Relaxed surfaces of Mn2Ni2H (Cmce)

Miller indices refer to the conventional cell with roughly a = 5.7 Å, b = 8.7 Å, c = 4.3 Å. A slab's termination, or an adsorbate's site, needn't be the most stable one. Unless it was free, the lattice is the bulk crystal's, which may come from another functional.

A (010) slab (8 H, 16 Mn and 16 Ni atoms), relaxed in r2SCAN:
40
Lattice="4.1571 0 0 0 5.6959 0 0 0 31.7085" pbc="T T F"
H 2.111 2.848 7.264
Mn 3.104 1.442 8.145
Mn 3.104 4.254 8.145
Ni 1.013 0 8.52
Ni 1.035 2.848 8.477
Ni 3.135 0 10.188
Ni 3.125 2.848 10.198
Mn 1.042 1.426 10.49
Mn 1.042 4.27 10.49
H 2.085 0 11.49
H 0.005 2.848 11.518
Mn 3.116 1.425 12.498
Mn 3.116 4.271 12.498
Ni 1.031 0 12.819
Ni 1.047 2.848 12.829
Ni 3.109 0 14.524
Ni 3.121 2.848 14.53
Mn 1.039 1.423 14.858
Mn 1.039 4.273 14.858
H 4.154 0 15.85
H 2.075 2.848 15.859
Mn 3.117 1.425 16.851
Mn 3.117 4.271 16.851
Ni 1.043 0 17.179
Ni 1.031 2.848 17.184
Ni 3.126 0 18.88
Ni 3.11 2.848 18.89
Mn 1.038 1.423 19.21
Mn 1.038 4.273 19.21
H 2.083 0 20.191
H 0.006 2.848 20.219
Mn 3.12 1.422 21.218
Mn 3.12 4.274 21.218
Ni 1.046 0 21.51
Ni 1.056 2.848 21.52
Ni 3.113 0 23.231
Ni 3.091 2.848 23.189
Mn 1.025 1.406 23.563
Mn 1.025 4.29 23.563
H 0.032 0 24.444

A (010) slab (8 H, 16 Mn and 16 Ni atoms, net moment 0.4 μB), relaxed in r2SCAN with the first 20 atoms held:
40
Lattice="4.1571 0 0 0 5.6959 0 0 0 30.7131" pbc="T T F"
H 2.079 0 11.497
H 0 2.848 11.497
Mn 3.118 1.424 12.493
Mn 3.118 4.272 12.493
Ni 1.035 0 12.827
Ni 1.044 2.848 12.827
Ni 3.113 0 14.525
Ni 3.122 2.848 14.525
Mn 1.039 1.424 14.859
Mn 1.039 4.272 14.859
H 0 0 15.854
H 2.079 2.848 15.854
Mn 3.118 1.424 16.85
Mn 3.118 4.272 16.85
Ni 1.044 0 17.184
Ni 1.035 2.848 17.184
Ni 3.122 0 18.882
Ni 3.113 2.848 18.882
Mn 1.039 1.424 19.216
Mn 1.039 4.272 19.216
H 4.083 0 7.283
H 2.153 2.848 7.283
Mn 3.118 1.424 8.113
Mn 3.118 4.272 8.113
Ni 1.022 0 8.492
Ni 1.056 2.848 8.492
Ni 3.111 0 10.176
Ni 3.125 2.848 10.176
Mn 1.039 1.424 10.495
Mn 1.039 4.272 10.495
H 2.077 0 20.207
H 0.002 2.848 20.207
Mn 3.118 1.424 21.227
Mn 3.118 4.272 21.227
Ni 1.024 0 21.503
Ni 1.055 2.848 21.503
Ni 3.122 0 23.2
Ni 3.114 2.848 23.2
Mn 1.039 1.424 23.556
Mn 1.039 4.272 23.556

A (001) slab (12 H, 24 Mn and 24 Ni atoms), relaxed in r2SCAN with the first 20 atoms held:
60
Lattice="5.6959 0 0 0 8.7142 0 0 0 25.7165" pbc="T T F"
Ni 0 1.33 11.306
Ni 2.848 1.33 11.297
Mn 1.424 3.362 11.302
Mn 4.272 3.362 11.302
Ni 0 5.687 11.297
Ni 2.848 5.687 11.306
Mn 1.424 7.719 11.302
Mn 4.272 7.719 11.302
H 2.848 0 12.341
H 0 4.357 12.341
Mn 1.424 0.995 13.38
Mn 4.272 0.995 13.38
Ni 0 3.027 13.385
Ni 2.848 3.027 13.376
Mn 1.424 5.353 13.38
Mn 4.272 5.353 13.38
Ni 0 7.385 13.376
Ni 2.848 7.385 13.385
H 0 0 14.419
H 2.848 4.357 14.419
Mn 1.437 3.361 7.123
Mn 4.259 3.361 7.123
Mn 1.411 7.718 7.123
Mn 4.285 7.718 7.123
Ni 0 1.274 7.248
Ni 2.848 1.334 7.223
Ni 2.848 5.631 7.248
Ni 0 5.691 7.223
H 0 4.285 8.142
H 2.848 8.642 8.142
Mn 1.425 0.992 9.229
Mn 4.271 0.992 9.229
Ni 0 3.033 9.229
Ni 2.848 3.035 9.21
Mn 1.423 5.35 9.229
Mn 4.273 5.35 9.229
Ni 0 7.392 9.21
Ni 2.848 7.39 9.229
H 2.848 4.356 10.253
H 0 8.713 10.253
Ni 0 1.329 15.457
Ni 2.848 1.336 15.488
Mn 1.424 3.366 15.451
Mn 4.272 3.366 15.451
Ni 0 5.693 15.488
Ni 2.848 5.686 15.457
Mn 1.424 7.723 15.451
Mn 4.272 7.723 15.451
H 2.848 0.09 16.563
H 0 4.447 16.563
Ni 0 3.018 17.431
Ni 2.848 7.375 17.431
Ni 2.848 3.101 17.467
Ni 0 7.458 17.467
Mn 1.39 0.984 17.558
Mn 4.306 0.984 17.558
Mn 1.458 5.341 17.558
Mn 4.238 5.341 17.558
H 0 0.062 18.477
H 2.848 4.419 18.477
